Relaxed structures from a DFT study of gaseous GaCl2(NSi2H6); name: dichloro(disilylamido)gallium

They can include metastable forms and fragments. An ion may have rearranged or come apart. Learned potentials proposed many of the starting structures.

The neutral form of GaCl2(NSi2H6) (2 Cl, 1 Ga, 6 H, 1 N and 2 Si atoms, singlet), relaxed in ωB97X-D3(BJ):
12
pbc="F F F"
Ga -0.541 -1.821 0.085
Cl -1.219 -2.68 -1.733
Cl -0.514 -3.025 1.821
Si -0.09 0.762 -1.481
N -0.019 -0.088 0.037
Si 0.549 0.76 1.441
H -1.475 0.813 -2.004
H 0.78 0.122 -2.495
H 0.39 2.143 -1.219
H 0.52 -0.166 2.596
H 1.934 1.247 1.228
H -0.315 1.933 1.723

The cation of GaCl2(NSi2H6) (2 Cl, 1 Ga, 6 H, 1 N and 2 Si atoms, charge +1, doublet), relaxed in ωB97X-D3(BJ):
12
pbc="F F F"
Ga 0.86 0.317 -1.778
Cl 2.029 2.032 -1.793
Cl 0.368 -1.147 -3.165
Si -0.269 -1.686 0.496
N 0.025 0.008 -0.05
Si -0.438 1.426 0.967
H -0.332 -1.645 1.967
H -1.574 -1.96 -0.148
H 0.834 -2.494 -0.053
H 0.84 1.689 1.667
H -0.824 2.496 0.031
H -1.517 0.965 1.858

The anion of GaCl2(NSi2H6) (2 Cl, 1 Ga, 6 H, 1 N and 2 Si atoms, charge -1, doublet), relaxed in ωB97X-D3(BJ):
12
pbc="F F F"
Ga -0.041 -2.039 0.034
Cl -1.382 -2.48 -1.729
Cl -1.18 -2.422 1.948
Si 0.009 0.681 -1.508
N 0.219 -0.128 -0.025
Si 0.528 0.659 1.451
H -1.409 0.893 -1.914
H 0.687 -0.012 -2.637
H 0.613 2.05 -1.419
H 1.311 -0.206 2.374
H 1.333 1.902 1.23
H -0.688 1.101 2.196

The neutral form of GaCl(NSi2H6) (1 Cl, 1 Ga, 6 H, 1 N and 2 Si atoms, doublet), relaxed in ωB97X-D3(BJ):
11
pbc="F F F"
Ga -0.415 -2.186 -0.245
Cl -1.434 -2.904 1.525
Si 0.813 0.412 -1.487
N -0.006 -0.379 -0.181
Si -0.446 0.565 1.215
H -0.009 1.506 -2.063
H 1.079 -0.599 -2.543
H 2.104 0.994 -1.041
H 0.013 1.955 0.95
H 0.214 0.063 2.443
H -1.912 0.572 1.428

The cation of GaCl(NSi2H6) (1 Cl, 1 Ga, 6 H, 1 N and 2 Si atoms, charge +1, singlet), relaxed in ωB97X-D3(BJ):
11
pbc="F F F"
Ga -1.739 0.556 0.696
Cl -3.541 1.147 1.414
Si 1.283 0.69 0.867
N -0.188 0.057 0.077
Si -0.15 -1.055 -1.319
H 0.758 1.558 1.952
H 2.046 -0.453 1.4
H 2.045 1.461 -0.132
H -1.585 -1.295 -1.621
H 0.536 -2.291 -0.903
H 0.537 -0.374 -2.431

The anion of GaCl(NSi2H6) (1 Cl, 1 Ga, 6 H, 1 N and 2 Si atoms, charge -1, singlet), relaxed in ωB97X-D3(BJ):
11
pbc="F F F"
Ga -0.344 -2.375 -0.428
Cl -1.414 -2.56 1.7
Si 0.795 0.401 -1.453
N 0 -0.415 -0.199
Si -0.468 0.463 1.189
H 0.007 1.518 -2.067
H 1.117 -0.54 -2.567
H 2.095 1.035 -1.057
H -0.044 1.898 1
H 0.191 0.041 2.454
H -1.935 0.533 1.428
